Relaxed structures: amorphous SiO2/HfO2 with an oxide layer of 50% Ac and 50% Nb

Each slab has the added oxide between SiO2 below and HfO2 above. Learned potentials melted, quenched and relaxed it. DFT then relaxed only its middle, for up to 12 steps.

A slab (Ac4Hf24Nb4O112Si24), relaxed in r2SCAN:
168
Lattice="10.5 0 0 0 10.5 0 0 0 30" pbc="T T F"
O 1.498 8.148 5.237
O 9.318 9.075 5.338
O 4.139 8.991 5.366
O 6.758 9.815 5.606
O 3.448 6.298 5.656
Si 2.994 7.885 5.839
Si 0.307 8.926 6.028
O 0.81 10.486 6.131
Si 5.265 9.789 6.292
Si 8.231 9.89 6.264
O 5.073 0.924 6.467
O 8.931 0.849 6.656
O 4.364 3.748 6.697
O 0.397 2.699 6.909
Si 3.603 5.219 6.917
Si 0.012 1.104 7.019
Si 4.455 2.186 7.304
O 2.082 4.79 7.348
O 2.825 8.132 7.447
O 10.45 8.149 7.446
O 2.952 1.601 7.502
O 5.263 8.869 7.67
O 8.076 9.159 7.697
Si 1.056 3.74 8.017
O 4.382 6.175 8.025
O 8.307 6.559 8.117
Si 4.171 7.804 8.306
Si 9.045 8.014 8.275
O 0.596 0.721 8.517
O 5.297 2.321 8.703
Si 2.056 1.378 8.835
O 6.665 4.502 8.818
O 10.365 4.466 8.824
O 1.79 2.95 9.213
Si 7.461 5.812 9.338
Si 5.812 3.44 9.716
O 3.828 8.102 9.8
O 9.663 8.229 9.783
O 2.723 0.617 10.056
O 6.474 6.805 10.193
O 4.517 4.152 10.37
Si 10.05 4.882 10.357
O 8.495 5.271 10.461
O 6.666 2.814 10.923
O 0.3 6.217 10.937
Si 0.17 7.848 11.009
O 9.644 0.293 11.211
O 2.896 5.902 11.236
Si 3.268 7.458 11.154
O 1.797 8.258 11.298
O 10.345 3.765 11.488
Si 3.557 4.466 11.599
Si 6.274 7.559 11.641
O 7.106 8.921 11.638
O 2.43 3.318 11.839
O 4.666 7.692 12
O 9.87 8.297 12.342
Nb 8.581 10.07 12.342
Ac 2.792 0.413 12.365
Si 6.284 2.156 12.377
O 4.768 1.681 12.508
O 7.333 0.98 12.632
Si 0.998 3.487 12.609
O 6.88 6.641 12.891
O 4.312 4.664 13.004
O 0.715 1.99 13.233
O 6.528 3.352 13.521
O 1.055 4.576 13.742
Ac 9.869 6.252 13.877
O 3.308 8.721 13.906
O 9.232 0.02 14.143
Si 5.286 4.138 14.159
Si 6.589 6.875 14.492
O 1.351 10.314 14.489
O 5.859 8.263 14.772
Nb 10.399 1.299 14.857
O 5.668 5.565 14.966
O 7.94 6.771 15.299
O 8.993 2.559 15.39
O 0.05 7.976 15.433
O 4.612 3.491 15.476
Nb 4.131 8.808 15.451
O 4.425 0.155 15.654
Si 0.952 9.26 15.687
O 10.084 5.227 16.046
O 1.088 2.35 16.125
O 2.321 8.707 16.456
O 0.115 10.434 16.521
O 2.505 5.469 16.636
O 4.328 7.126 16.71
O 6.841 2.098 16.918
Si 8.33 2.772 16.896
Hf 0.983 4.282 16.884
Nb 4.564 5.171 16.86
Hf 4.84 1.591 17.004
Ac 8.981 6.915 17.554
O 9.389 1.916 17.792
O 3.988 3.334 17.781
O 8.312 4.153 17.785
O 5.972 4.971 17.901
Hf 0.91 1.224 18.007
Hf 2.267 7.218 18.047
O 2.857 0.702 18.11
O 5.404 0.348 18.368
O 0.631 8.32 18.395
O 0.675 5.661 18.491
O 1.395 3.118 18.715
O 7.633 8.588 18.854
O 3.643 5.655 18.999
Ac 7.963 0.364 19.058
O 3.651 8.35 19.128
O 0.056 0.218 19.418
Hf 3.123 3.642 19.573
Hf 7.337 4.33 19.625
O 7.506 6.209 19.579
Hf 3.844 10.302 19.676
O 7.046 2.317 20.07
O 3.942 1.97 20.251
Hf 0.419 8.961 20.333
O 9.666 7.23 20.429
Hf 0.296 5.608 20.501
O 1.818 7.203 20.454
Hf 3.877 6.849 20.642
Hf 7.572 7.837 20.672
O 9.107 4.487 20.849
O 5.501 4.22 20.905
O 2.204 9.859 20.948
O 2.098 4.626 21.023
O 5.584 7.665 21
O 5.539 10.471 20.956
O 8.938 9.526 21.058
Hf 5.615 2.001 21.301
O 0.328 0.777 22.643
O 3.813 0.769 22.638
O 7.333 0.771 22.643
O 0.33 6.026 22.638
O 3.83 6.022 22.641
O 7.311 6.025 22.643
O 0.324 3.503 22.841
O 3.822 3.493 22.825
O 7.318 3.499 22.831
O 0.328 8.749 22.83
O 3.826 8.745 22.832
O 7.33 8.749 22.84
Hf 2.076 4.616 23.122
Hf 5.568 4.618 23.126
Hf 9.071 4.614 23.123
Hf 2.077 9.867 23.124
Hf 5.576 9.86 23.122
Hf 9.08 9.868 23.13
Hf 0.324 2.03 24.227
Hf 3.82 2.029 24.219
Hf 7.321 2.032 24.221
Hf 0.328 7.282 24.221
Hf 3.825 7.278 24.225
Hf 7.325 7.278 24.227
O 2.072 0.738 24.599
O 5.571 0.738 24.586
O 9.078 0.74 24.601
O 2.078 3.18 24.65
O 5.568 3.179 24.65
O 9.066 3.179 24.649
O 2.078 5.989 24.593
O 5.571 5.986 24.604
O 9.073 5.989 24.59
O 2.075 8.431 24.651
O 5.575 8.428 24.652
O 9.08 8.428 24.653

A slab (Ac4Hf24Nb4O112Si24), relaxed in r2SCAN:
168
Lattice="10.5 0 0 0 10.5 0 0 0 30" pbc="T T F"
O 9.98 6.447 5.267
O 8.835 9.25 5.288
O 1.002 4.284 5.614
O 8.344 1.584 5.695
Si 9.176 7.733 5.906
O 3.7 4.014 6.031
O 8.813 4.104 6.009
O 4.013 0.08 6.069
O 2.123 1.965 6.134
Si 10.143 5.045 6.108
O 7.734 7.048 6.098
O 5.351 8.254 6.062
Si 8.335 0.041 6.217
O 6.27 3.27 6.279
Si 2.203 3.553 6.439
Si 7.845 2.907 6.53
O 1.362 9.98 6.493
O 5.545 5.747 6.649
O 6.756 10.362 6.556
Si 2.582 0.539 6.721
Si 5.262 9.753 6.685
Si 5.084 4.227 6.847
Si 6.294 7.138 6.779
O 10.095 8.07 7.202
O 9.394 0.018 7.472
Si 0.196 9.522 7.558
O 10.331 5.324 7.71
O 1.98 3.914 8.027
O 7.871 2.614 8.145
O 2.798 0.661 8.321
O 6.611 7.559 8.326
O 4.989 9.603 8.272
O 4.756 4.007 8.417
Si 0.583 4.335 8.757
O 10.26 2.956 8.93
O 0.914 9.46 9.007
Si 5.711 8.517 9.274
Si 8.784 2.55 9.474
Si 2.053 0.017 9.632
Si 5.088 4.204 9.955
O 6.376 5.2 9.994
O 0.946 5.31 9.992
O 8.9 1.108 10.203
O 8.937 6.051 10.221
O 4.723 7.599 10.162
O 6.725 9.294 10.276
O 1.715 1.307 10.61
O 8.242 3.578 10.613
O 3.903 5.067 10.645
O 5.426 2.774 10.654
O 2.722 9.514 10.708
Si 7.75 5.122 10.799
Si 10.362 5.938 11.008
Si 4.018 6.583 11.229
Si 9.3 0.626 11.708
O 2.606 7.169 11.667
O 0.074 7.312 11.824
Si 6.68 9.683 11.831
O 10.455 10.008 11.754
O 5.526 0.311 12.054
Si 5.23 1.968 12.067
O 10.207 4.734 12.086
Nb 1.498 8.741 12.082
Si 2.186 1.472 12.19
O 3.662 2.055 12.35
O 7.461 5.725 12.303
O 8 10.432 12.416
O 9.457 1.993 12.604
O 4.915 6.425 12.593
O 6.629 8.332 12.732
O 1.331 2.721 12.782
Si 10.353 3.338 12.906
O 2.146 0.073 13.05
Si 6.419 6.743 13.053
O 6.07 2.567 13.275
O 1.597 8.207 13.86
O 9.989 3.952 14.326
O 6.707 6.48 14.637
Ac 10.216 6.468 14.691
Ac 6.596 1.035 15
O 5.358 9.299 15.448
Ac 2.727 9.723 15.493
O 8.503 8.501 15.629
O 0.446 0.32 15.757
O 2.058 2.554 15.766
O 7.511 3.184 15.777
Hf 6.645 4.867 16.063
Ac 10.039 2.769 16.334
O 0.689 8.226 16.345
O 4.471 1.201 16.428
O 4.744 4.18 16.392
O 0.865 5.301 16.364
Hf 6.569 8.171 16.435
Nb 9.883 9.529 16.526
O 8.414 0.538 16.702
O 8.338 5.761 16.698
Nb 3.487 2.795 16.754
O 5.339 6.679 16.892
O 2.87 4.293 18.104
O 6.332 9.684 18.144
Hf 1.135 5.66 18.224
O 9.835 4.415 18.342
O 6.556 4.748 18.28
O 7.327 7.445 18.346
O 3.216 9.627 18.271
Hf 4.496 5.626 18.396
O 9.864 9.659 18.442
O 3.146 1.865 18.462
O 2.833 6.835 18.467
O 6.452 1.807 18.554
O 9.794 1.833 18.589
Nb 8.335 5.751 18.703
O 10.014 6.88 18.663
Hf 4.721 0.498 18.766
Hf 8.188 0.646 18.779
Hf 3.158 8.355 19.806
Hf 6.519 8.476 19.944
Hf 2.841 3.163 20.014
Hf 10.018 3.17 20.023
Hf 6.424 3.25 19.981
O 4.652 4.33 19.989
O 1.225 4.495 20.007
Hf 9.819 8.364 20.014
O 4.849 7.069 20.066
O 8.174 4.452 20.169
O 8.132 9.682 20.237
O 4.812 9.632 20.274
O 1.252 7.862 20.395
O 4.715 1.841 20.468
O 8.165 1.929 20.494
O 1.222 1.979 20.528
O 8.241 7.068 20.503
O 2.971 3.075 22.118
O 6.475 3.079 22.12
O 9.972 3.076 22.114
O 2.986 8.328 22.125
O 6.482 8.33 22.13
O 9.977 8.325 22.127
O 2.977 0.552 22.315
O 6.478 0.556 22.321
O 9.977 0.551 22.309
O 2.977 5.805 22.312
O 6.477 5.806 22.32
O 9.977 5.804 22.313
Hf 1.226 1.67 22.599
Hf 4.726 1.67 22.606
Hf 8.229 1.671 22.602
Hf 1.228 6.921 22.607
Hf 4.729 6.922 22.612
Hf 8.229 6.924 22.613
Hf 2.973 4.335 23.699
Hf 6.476 4.335 23.704
Hf 9.975 4.334 23.697
Hf 2.978 9.586 23.707
Hf 6.479 9.588 23.711
Hf 9.979 9.588 23.705
O 1.225 0.238 24.13
O 4.725 0.238 24.135
O 8.232 0.239 24.132
O 1.224 3.045 24.068
O 4.724 3.045 24.073
O 8.226 3.046 24.071
O 1.226 5.484 24.128
O 4.723 5.484 24.135
O 8.228 5.485 24.132
O 1.231 8.296 24.076
O 4.729 8.298 24.081
O 8.229 8.297 24.084

A slab (Ac4Hf24Nb4O112Si24), relaxed in r2SCAN:
168
Lattice="10.5 0 0 0 10.5 0 0 0 30" pbc="T T F"
O 6.786 10.088 5.297
O 1.712 0.873 5.425
O 9.535 0.22 5.502
O 4.285 0.281 5.49
O 4.627 8.132 5.556
O 3.583 2.873 5.849
O 4.343 5.45 5.804
O 7.779 2.079 5.856
O 2.183 6.984 5.872
Si 5.308 9.598 5.908
Si 8.001 0.454 6.035
Si 3.167 1.306 6.058
Si 0.483 0.132 6.237
O 9.868 6.897 6.181
Si 3.774 6.914 6.268
O 8.024 4.979 6.448
O 0.832 9.074 6.51
Si 4.42 4.039 6.632
Si 0.841 7.464 6.66
Si 7.532 3.424 6.78
O 5.934 3.531 6.838
Si 8.569 6.41 7.071
O 7.524 7.674 7.312
O 5.565 9.463 7.505
O 7.997 10.326 7.564
O 0.487 0.898 7.684
O 3.092 1.121 7.663
O 3.866 6.94 7.912
O 8.294 2.97 8.132
O 3.903 4.361 8.146
Si 7.041 9.083 8.066
O 1.005 6.893 8.183
Si 1.804 0.98 8.628
O 9.058 6.115 8.581
Si 3.947 5.738 9.019
O 0.852 4.596 9.105
Si 0.079 6.006 9.134
O 1.71 2.237 9.622
O 6.754 8.853 9.608
Si 8.38 2.639 9.727
O 5.442 5.426 9.709
O 1.61 10.204 9.666
O 8.271 1.028 9.971
O 7.006 3.252 10.339
Si 0.916 3.473 10.27
O 3.283 6.565 10.287
O 9.251 8.874 10.325
O 9.791 3.134 10.45
O 0.018 6.471 10.655
Si 5.989 4.412 10.863
Si 8.742 10.322 10.93
Si 6.149 9.109 11.07
O 4.837 10.084 11.074
Si 1.068 10.129 11.223
Si 9.953 7.79 11.373
O 4.639 3.746 11.542
O 1.884 3.987 11.495
O 10.151 0.4 11.572
O 5.565 7.653 11.623
Si 3.96 7.101 11.699
O 0.787 8.629 11.79
O 7.408 9.873 11.82
O 6.937 5.215 11.899
O 2.31 0.278 12.052
Si 3.715 10.018 12.258
Si 3.291 4.23 12.388
O 3.356 8.431 12.434
O 8.929 7.285 12.498
O 3.635 5.847 12.659
O 4.419 0.231 13.519
Nb 7.581 6.172 13.455
O 3.139 3.546 13.815
O 5.96 5.352 14.343
O 8.565 5.094 14.57
O 7.217 7.6 14.631
Si 4.849 0.282 15.051
O 6.474 0.385 15.155
Ac 6.775 3.526 15.494
O 0.331 7.411 15.542
O 2.9 6.277 15.796
Ac 5.115 7.064 15.831
O 4.229 9.498 15.836
O 4.218 1.486 15.959
Ac 2.673 3.592 16.134
O 9.026 9.957 16.375
Ac 8.719 7.14 16.637
Nb 1.543 7.038 16.776
Nb 7.424 10.451 16.834
O 4.837 4.622 16.968
O 7.202 5.238 17.229
O 6.635 8.729 17.207
O 1.04 5.175 17.259
Hf 3.229 0.074 17.378
O 1.845 1.498 17.359
O 7.141 1.786 17.36
O 2.103 8.844 17.398
O 0.067 7.271 18.422
Nb 5.855 4.875 18.575
O 4.92 0.053 18.706
O 5.222 6.817 18.725
O 4.918 3.103 18.89
O 7.853 7.184 19.025
O 7.565 10.358 19.033
O 10.296 3.389 19.056
O 2.352 3.47 19.114
O 2.425 6.794 19.075
O 10.43 10.441 19.085
O 7.3 3.583 19.295
Hf 1.117 5.083 19.296
Hf 6.418 8.545 19.297
O 2.425 10.458 19.292
Hf 1.022 1.732 19.37
Hf 6.355 1.71 19.357
Hf 1.107 8.757 19.412
O 4.891 5.074 20.452
Hf 3.769 6.809 20.549
Hf 3.721 3.354 20.616
Hf 8.889 3.536 20.589
O 10.145 5.334 20.621
O 4.866 8.613 20.626
Hf 9.023 10.439 20.605
Hf 8.899 6.918 20.683
Hf 3.83 10.393 20.692
O 10.112 8.611 20.8
O 4.915 1.593 20.884
O 10.067 1.693 20.862
O 7.603 1.642 20.997
O 2.332 1.719 21.056
O 2.402 5.152 21.078
O 2.373 8.621 21.061
O 7.549 8.711 21.073
O 7.707 5.256 21.161
O 3.522 3.431 22.738
O 8.773 3.427 22.735
O 3.523 6.93 22.737
O 8.772 6.926 22.735
O 3.522 10.428 22.738
O 8.771 10.426 22.736
O 0.994 3.427 22.934
O 6.245 3.427 22.932
O 0.994 6.929 22.932
O 6.243 6.927 22.931
O 0.994 10.429 22.933
O 6.243 10.427 22.931
Hf 2.106 1.679 23.221
Hf 7.356 1.677 23.217
Hf 2.107 5.18 23.221
Hf 7.357 5.177 23.218
Hf 2.108 8.679 23.22
Hf 7.356 8.678 23.218
Hf 4.771 3.427 24.323
Hf 10.019 3.427 24.321
Hf 4.77 6.926 24.321
Hf 10.019 6.926 24.321
Hf 4.771 10.426 24.322
Hf 10.02 10.426 24.322
O 0.665 1.677 24.745
O 3.473 1.68 24.696
O 5.915 1.677 24.744
O 8.722 1.68 24.693
O 0.663 5.177 24.743
O 3.473 5.184 24.697
O 5.915 5.176 24.743
O 8.723 5.179 24.694
O 0.665 8.678 24.745
O 3.473 8.68 24.696
O 5.916 8.676 24.741
O 8.722 8.678 24.693

A slab (Ac4Hf24Nb4O112Si24), relaxed in r2SCAN:
168
Lattice="10.5 0 0 0 10.5 0 0 0 30" pbc="T T F"
O 10.209 9.089 5.388
O 7.659 10.104 5.378
O 9.969 1.146 5.475
O 5.818 1.536 5.493
O 5.078 9.391 5.453
O 4.571 6.675 5.569
O 2.568 8.235 5.588
O 1.618 2.688 5.738
O 4.926 4.071 5.94
Si 9.177 10.267 5.908
Si 6.171 0 5.954
O 2.42 5.132 5.979
Si 4.148 8.184 6.042
O 7.561 3.459 6.127
Si 1.2 8.951 6.102
O 1.77 10.483 6.114
Si 0.911 1.338 6.244
Si 6.017 2.934 6.332
Si 4.015 5.354 6.357
Si 1.333 4.062 6.573
O 10.188 4.301 6.58
Si 8.727 3.839 7.217
O 0.701 8.116 7.406
O 9.097 10.41 7.548
O 6.209 0.022 7.584
O 4.386 8.223 7.665
O 0.667 1.459 7.844
O 5.759 2.565 7.903
O 4.184 5.686 7.966
O 1.819 3.884 8.094
O 8.077 5.046 8.078
O 8.884 2.545 8.19
Si 9.695 1.157 8.434
Si 5.887 1.155 8.694
Si 4.749 7.035 8.725
O 6.361 6.863 8.935
Si 0.97 7.788 8.941
O 1.692 6.326 9.037
Si 7.294 5.637 9.405
O 4.586 0.63 9.482
Si 1.759 4.771 9.455
O 10.038 7.738 9.581
O 1.965 8.83 9.673
O 7.018 1.371 9.849
O 9.764 0.651 9.949
O 3.049 4.202 10.246
O 6.318 4.598 10.202
O 4.093 7.341 10.165
O 0.561 4.633 10.588
O 8.248 6.259 10.562
Si 2.991 8.333 10.831
Si 9.15 7.545 10.895
Si 4.308 0.512 11.073
O 8.482 9.003 11.085
Si 9.39 10.351 11.328
O 3.221 1.657 11.352
Si 7.02 1.492 11.472
Si 3.228 3.253 11.537
O 3.73 9.59 11.491
Si 6.087 4.309 11.798
O 5.651 0.758 11.951
O 2.194 7.588 11.999
O 8.329 0.828 12.112
O 7.035 2.987 12.069
O 4.585 3.781 12.184
Si 0.641 4.399 12.209
O 10.042 7.24 12.196
O 0.165 10.215 12.255
O 1.897 3.367 12.46
O 9.878 3.666 12.823
O 6.505 5.368 12.871
Si 0.949 7.233 12.986
O 1.169 5.609 13.179
Ac 0.496 1.518 13.817
Ac 8.117 4.487 14.395
O 1.089 7.858 14.434
O 8.225 6.89 14.497
O 2.763 1.883 14.723
O 8.264 1.889 14.857
O 8.329 9.568 15.048
O 5.854 9.461 15.207
Nb 7.049 0.428 15.441
Nb 6.995 7.819 15.459
Ac 3.225 6.028 15.61
O 5.551 6.644 15.591
O 5.457 1.721 15.719
O 10.38 3.358 15.689
O 10.432 0.7 16.154
Nb 3.673 1.995 16.262
Ac 10.388 8.779 16.417
Nb 9.329 2.23 16.633
O 3.099 3.811 16.79
O 8.019 3.728 16.954
O 2.164 7.478 17.015
O 3.002 0.435 17.072
O 7.733 0.641 17.131
O 7.928 7.703 17.067
O 9.295 2.11 18.615
O 3.938 2.283 18.711
O 3.806 5.725 18.663
O 9.248 9.262 18.748
O 1.385 2.29 18.828
O 6.575 5.774 18.838
O 9.083 5.806 18.802
O 1.278 5.603 18.864
O 1.525 9.283 18.89
O 6.651 9.281 18.949
Hf 2.548 0.632 19.028
O 6.742 2.249 19.017
Hf 2.692 3.987 19.015
Hf 7.834 4.105 18.969
Hf 2.438 7.29 18.97
Hf 7.909 7.491 19.127
Hf 7.888 0.472 19.207
O 4.109 7.739 20.084
O 4.125 0.311 20.23
Hf 5.265 2.283 20.328
Hf 5.204 5.769 20.279
Hf 0.017 2.269 20.367
Hf 10.416 5.7 20.364
Hf 0.037 9.258 20.367
O 9.289 3.925 20.458
O 4.062 4.021 20.525
Hf 5.366 9.243 20.453
O 9.35 0.512 20.618
O 9.342 7.54 20.605
O 1.37 0.545 20.811
O 1.349 3.962 20.813
O 6.547 4.066 20.773
O 1.347 7.45 20.771
O 6.583 7.458 20.832
O 6.599 0.516 20.871
O 0.188 2.249 22.482
O 5.438 2.251 22.486
O 5.441 5.75 22.485
O 0.193 5.752 22.484
O 0.19 9.254 22.485
O 5.441 9.253 22.486
O 7.967 2.25 22.681
O 2.716 2.251 22.684
O 2.72 5.749 22.682
O 7.969 5.75 22.679
O 2.719 9.251 22.682
O 7.968 9.251 22.689
Hf 1.605 0.5 22.967
Hf 6.856 0.5 22.971
Hf 1.606 4 22.969
Hf 6.855 4 22.968
Hf 1.607 7.5 22.968
Hf 6.857 7.5 22.97
Hf 9.442 2.249 24.069
Hf 4.191 2.25 24.073
Hf 4.193 5.749 24.072
Hf 9.442 5.749 24.07
Hf 9.445 9.249 24.073
Hf 4.193 9.251 24.071
O 0.241 0.501 24.441
O 5.489 0.502 24.444
O 0.238 4 24.439
O 5.488 3.999 24.442
O 0.24 7.502 24.441
O 5.49 7.499 24.442
O 3.047 0.501 24.495
O 8.299 0.502 24.497
O 3.046 4.001 24.497
O 8.297 4 24.492
O 3.049 7.501 24.494
O 8.299 7.498 24.496

A slab (Ac4Hf24Nb4O112Si24), relaxed in r2SCAN:
168
Lattice="10.5 0 0 0 10.5 0 0 0 30" pbc="T T F"
O 7.376 3.233 5.083
O 6.539 0.26 5.491
Si 7.037 1.801 5.868
O 9.09 5.178 5.983
O 6.461 5.6 6.037
Si 7.638 4.477 6.124
O 8.537 1.467 6.396
O 4.227 7.091 6.497
O 10.352 9.984 6.452
O 5.668 2.308 6.608
O 6.605 8.215 6.555
O 0.634 2.072 6.676
O 10.481 7.232 6.711
Si 6.073 9.755 6.707
O 4.453 9.65 6.844
Si 5.798 6.813 6.866
Si 9.944 0.983 6.982
O 2.06 8.692 6.978
O 3.15 3.108 7.073
O 0.946 4.693 7.085
Si 10.15 5.696 7.108
Si 0.469 8.68 7.228
Si 3.575 8.362 7.314
Si 1.544 3.213 7.414
O 7.687 3.846 7.622
Si 4.573 2.698 7.734
O 6.627 10.364 8.123
O 5.784 6.479 8.473
O 9.738 0.863 8.583
O 5.279 3.87 8.648
O 9.519 5.755 8.602
O 4.537 1.378 8.69
O 0.088 8.867 8.81
O 3.736 7.984 8.903
O 1.504 2.949 9.002
Si 6.876 3.673 9.006
Si 5.978 0.838 9.255
O 6.978 2.111 9.492
O 1.648 0.338 9.625
Si 0.072 10.334 9.568
Si 4.872 7.086 9.666
O 7.523 4.699 10.034
Si 1.846 1.869 10.136
Si 8.96 5.441 10.095
O 5.476 0.193 10.636
O 5.667 8.069 10.637
O 4.472 5.884 10.674
O 8.747 6.877 10.811
O 0.487 2.029 11.002
O 9.888 4.484 11.021
O 3.056 2.34 11.076
O 9.938 10.267 11.09
O 7.552 9.529 11.409
Si 5.952 9.413 11.467
Si 0.002 3.293 11.912
Nb 8.722 8.22 12.123
Si 4.901 5.544 12.215
Si 9.988 0.675 12.543
Si 2.912 3.102 12.535
O 6.489 5.303 12.504
O 1.384 3.8 12.595
O 3.981 4.306 12.64
O 10.429 8.098 12.701
O 9.537 2.277 12.775
O 5.329 9.285 12.948
O 4.451 6.717 13.245
O 2.8 8.662 13.226
O 0.821 0.284 13.373
O 7.608 7.452 13.39
O 8.846 10.322 13.419
Si 4.284 8.292 13.717
O 3.09 2.156 13.767
Si 7.396 5.834 13.773
O 8.97 5.382 13.942
O 6.359 2.481 14.123
Hf 1.119 8.823 14.177
O 6.62 5.607 15.129
Si 8.855 10.444 15.101
O 0.892 7.069 15.201
O 4.35 8.181 15.31
Ac 1.664 1.648 15.486
O 7.287 0.058 15.557
O 9.644 1.251 15.617
Nb 6.141 1.64 15.6
O 0.913 4.391 15.583
Nb 9.978 5.487 15.638
O 9.697 9.132 15.575
Ac 3.261 5.811 15.753
O 1.826 9.596 15.961
O 4.34 1.245 16.223
O 4.793 3.943 16.263
O 8.729 4.46 16.561
Hf 6.611 4.781 16.975
O 6.833 2.611 17.091
O 9.707 6.794 17.17
Hf 0.495 8.493 17.191
O 2.491 3.074 17.353
O 5.734 6.598 17.422
O 2.251 7.235 17.555
Ac 4.173 9.288 17.59
Nb 4.185 2.774 17.832
Ac 9.206 1.771 18.069
O 0.374 10.297 18.173
O 7.79 0.137 18.718
O 4.513 1.021 18.712
O 5.2 4.24 18.674
O 7.607 5.236 18.901
O 0.642 5.196 19.124
Hf 9.389 6.368 19.234
Hf 6.098 6.893 19.337
O 0.199 7.902 19.298
O 5.753 8.796 19.371
O 4.068 6.467 19.606
Hf 2.102 6.994 19.568
O 2.463 8.947 19.609
O 0.757 1.964 19.815
O 3.354 2.994 19.855
O 7.996 7.694 19.904
O 9.064 3.083 20.151
Hf 0.884 10.417 20.164
Hf 7.565 9.69 20.344
Hf 0.502 3.821 20.574
Hf 4.247 4.615 20.572
Hf 4.384 1.356 20.666
Hf 7.456 4.033 20.704
O 5.775 2.979 20.894
O 9.494 10.442 20.953
O 6.032 0.305 21.127
O 2.587 0.569 21.136
O 2.328 5.335 21.069
O 9.417 5.375 21.068
O 6.067 5.617 21.069
O 0.727 4.193 22.734
O 4.221 4.194 22.733
O 7.724 4.198 22.728
O 0.721 9.444 22.731
O 4.23 9.445 22.729
O 7.72 9.446 22.732
O 0.723 1.469 22.931
O 4.226 1.469 22.925
O 7.724 1.474 22.916
O 0.726 6.719 22.927
O 4.224 6.721 22.923
O 7.723 6.722 22.924
Hf 2.473 0.357 23.214
Hf 5.976 0.354 23.214
Hf 9.471 0.356 23.215
Hf 2.474 5.604 23.219
Hf 5.973 5.606 23.214
Hf 9.473 5.608 23.214
Hf 0.724 2.942 24.319
Hf 4.226 2.939 24.316
Hf 7.724 2.941 24.31
Hf 0.724 8.191 24.314
Hf 4.225 8.19 24.314
Hf 7.723 8.191 24.315
O 2.475 1.791 24.742
O 5.978 1.79 24.739
O 9.469 1.793 24.741
O 2.473 4.232 24.693
O 5.972 4.231 24.684
O 9.472 4.234 24.686
O 2.475 7.043 24.742
O 5.972 7.04 24.741
O 9.473 7.042 24.74
O 2.474 9.483 24.683
O 5.973 9.483 24.69
O 9.469 9.484 24.687
